Relaxed point defects in VTi2C3 (P-3m1)

Each is one defect in a periodic cell, named by the atoms that it adds and removes. Nearby atoms may have rearranged, and its site needn't be the most stable one. Unless it was free, the lattice is the bulk crystal's, which may come from another functional.

Cu in place of one Ti atom (C36CuTi23V12), relaxed in r2SCAN:
72
Lattice="6.0247 0 -7.3922 -3.0123 5.2175 -7.3922 3.0123 5.2175 7.3922" pbc="T T T"
C 3.018 5.18 -11.053
Ti 1.524 6.088 -9.851
Ti 4.516 6.102 -9.851
Ti 3.025 3.465 -9.825
C 1.514 4.345 -8.562
C 4.524 4.363 -8.564
C 3.016 6.959 -8.576
V 4.545 2.585 -7.369
V 0.064 5.199 -7.408
V 3.053 5.212 -7.398
V 6.015 5.282 -7.408
V 1.485 7.8 -7.398
V 4.51 7.864 -7.398
C 4.533 0.88 -6.252
C 6.03 3.466 -6.252
C -1.516 6.095 -6.251
C 0.005 3.482 -6.218
C 3.034 3.466 -6.213
C 1.507 6.085 -6.222
C 4.527 6.088 -6.221
C 3.014 8.702 -6.222
C 6.032 8.721 -6.213
Ti 1.51 4.348 -4.959
Ti 3.016 6.959 -4.964
Ti 6.03 6.96 -4.959
Ti 3.042 1.742 -4.949
Ti 4.53 4.321 -4.95
Ti -1.516 4.372 -4.949
Ti -0.026 6.966 -4.949
Ti 4.543 9.589 -4.95
Cu 6.028 1.741 -4.79
C 3.03 0.007 -3.704
C -1.501 2.607 -3.695
C 1.506 2.611 -3.695
C 4.487 2.629 -3.66
C -0.008 5.229 -3.704
C 3.01 5.221 -3.7
C 6.025 5.205 -3.704
C -1.469 7.85 -3.66
C 1.514 7.832 -3.7
C 4.523 7.822 -3.7
Ti 6.02 3.469 -2.458
Ti 1.507 6.102 -2.451
Ti 4.512 6.08 -2.451
Ti 3.028 8.694 -2.451
Ti 1.519 0.873 -2.432
Ti -0.003 3.487 -2.432
Ti 2.998 3.48 -2.433
Ti 7.531 6.08 -2.432
Ti 0.012 8.713 -2.432
C 0.003 1.741 -1.17
C 3.026 1.733 -1.172
C 4.516 4.348 -1.17
C 7.522 4.345 -1.172
C 1.507 4.365 -1.18
C 6.017 6.949 -1.18
C 0.005 6.965 -1.17
C 3.016 6.959 -1.176
C 1.524 9.562 -1.18
V 0.014 0.035 0.024
V 1.476 2.603 0.024
V 2.975 5.22 0
V 5.98 5.177 -0.016
V 4.542 7.793 0
V 1.53 7.863 0
C 2.994 3.472 1.179
C 1.507 6.089 1.174
C 4.523 6.087 1.174
Ti 1.497 4.327 2.444
Ti 4.52 4.35 2.433
Ti 3.016 6.959 2.443
C 3.019 5.223 3.698

Cu in place of one V atom (C36CuTi24V11), relaxed in r2SCAN:
72
Lattice="6.0247 0 -7.3922 -3.0123 5.2175 -7.3922 3.0123 5.2175 7.3922" pbc="T T T"
C 3.016 5.219 -11.113
Ti 3.026 3.479 -9.84
Ti 1.504 6.081 -9.84
Ti 4.518 6.098 -9.84
C 1.521 4.344 -8.574
C 4.521 4.362 -8.574
C 3.006 6.952 -8.574
V 1.509 2.61 -7.391
V 4.517 2.607 -7.391
V 0.003 5.225 -7.392
V 3.016 5.219 -7.401
V 4.527 7.826 -7.392
C 4.47 0.9 -6.219
C 0 3.483 -6.218
C 3.006 3.483 -6.213
C 6.028 3.476 -6.218
C -1.452 6.12 -6.219
C 1.517 6.097 -6.212
C 4.525 6.079 -6.212
C 6.03 8.639 -6.219
C 3.02 8.7 -6.218
Ti 6.026 1.732 -4.983
Ti 4.513 4.34 -4.959
Ti -1.509 4.356 -4.983
Ti 1.506 4.362 -4.959
Ti 3.029 6.956 -4.959
Ti 4.531 9.57 -4.983
Ti 2.986 1.75 -4.94
Ti 6.035 6.928 -4.94
Ti 0.027 6.98 -4.94
C 3.016 0.002 -3.695
C -1.503 2.611 -3.695
C 1.506 2.612 -3.693
C 4.519 2.609 -3.696
C 0.003 5.223 -3.696
C 3.016 5.219 -3.695
C 6.028 5.216 -3.693
C 1.513 7.83 -3.693
C 4.525 7.827 -3.697
Ti 1.501 0.869 -2.407
Ti -0.004 3.511 -2.45
Ti 3.003 3.483 -2.431
Ti 6.005 3.459 -2.45
Ti 1.519 6.099 -2.431
Ti 4.526 6.077 -2.431
Ti 7.541 6.083 -2.407
Ti 0.006 8.707 -2.407
Ti 3.046 8.689 -2.45
C 3.012 1.739 -1.171
C 0.002 1.8 -1.17
C 4.515 4.342 -1.177
C 7.484 4.319 -1.17
C 1.507 4.36 -1.177
C 0.004 6.963 -1.171
C 3.026 6.956 -1.177
C 6.032 6.956 -1.171
C 1.561 9.54 -1.17
Cu 0.003 0.002 0.001
V 1.505 2.613 0.002
V 4.522 2.611 0.001
V 0.003 5.22 0.001
V 3.016 5.219 0.011
V 6.028 5.214 0.002
V 1.514 7.832 0.002
C 3.026 3.487 1.184
C 1.511 6.077 1.184
C 4.511 6.094 1.184
Ti 1.514 4.341 2.45
Ti 4.528 4.358 2.45
Ti 3.006 6.96 2.45
C 1.51 2.611 3.697
C 3.016 5.219 3.724

Cu in place of one C atom (C35CuTi24V12), relaxed in r2SCAN:
72
Lattice="6.0247 0 -7.3922 -3.0123 5.2175 -7.3922 3.0123 5.2175 7.3922" pbc="T T T"
C 3.016 5.218 -11.09
Ti 3.013 3.463 -9.81
Ti 1.507 6.089 -9.829
Ti 4.519 6.087 -9.844
C 1.544 4.324 -8.592
C 4.519 4.351 -8.561
C 3.014 6.955 -8.561
V 0.224 5.08 -7.488
V 4.551 2.592 -7.382
V 3.062 5.219 -7.391
V 5.999 5.26 -7.391
V 1.475 7.806 -7.382
V 4.495 7.783 -7.391
Cu -1.506 6.087 -6.398
C 4.517 0.858 -6.217
C 0.011 3.483 -6.217
C 3.025 3.471 -6.216
C 6.037 3.484 -6.217
C 1.505 6.074 -6.217
C 4.519 6.087 -6.214
C 3 8.689 -6.216
C 6.014 8.704 -6.217
Ti 2.992 1.736 -4.951
Ti 1.504 4.346 -4.95
Ti 4.515 4.364 -4.959
Ti 6.012 6.945 -4.959
Ti 3.028 6.952 -4.959
Ti 4.518 9.568 -4.95
Ti 5.928 1.801 -4.84
Ti -1.511 4.233 -4.84
Ti 0.102 7.01 -4.84
C 1.51 2.606 -3.692
C 4.504 2.609 -3.69
C -0.002 5.221 -3.698
C 3.016 5.217 -3.696
C 6.023 5.221 -3.696
C -1.508 7.823 -3.698
C 1.514 7.839 -3.69
C 4.516 7.823 -3.696
C 3.009 10.433 -3.692
Ti 3.019 3.492 -2.455
Ti 4.519 6.087 -2.455
Ti 7.516 6.086 -2.455
Ti 3.021 8.683 -2.455
Ti 1.506 0.87 -2.383
Ti -0.002 3.478 -2.437
Ti 6.011 3.486 -2.418
Ti 1.519 6.095 -2.418
Ti 0.002 8.694 -2.437
C 7.491 4.327 -1.2
C 1.508 4.392 -1.2
C 4.516 4.354 -1.176
C -0.002 6.956 -1.169
C 3.019 6.956 -1.176
C 6.021 6.951 -1.176
C 0.001 1.733 -1.146
C 3.006 1.742 -1.146
C 1.511 9.57 -1.146
V 1.513 2.871 -0.096
V 8.806 5.093 -0.096
V 5.976 5.224 -0.006
V 3.042 5.257 -0.006
V 4.538 7.781 -0.006
V 1.504 7.863 0.01
C 3.003 3.486 1.175
C 1.507 6.102 1.176
C 4.519 6.087 1.183
Ti 1.509 4.347 2.442
Ti 4.525 4.367 2.441
Ti 3.025 6.941 2.441
C 3.013 5.222 3.7
C 1.513 7.814 3.702
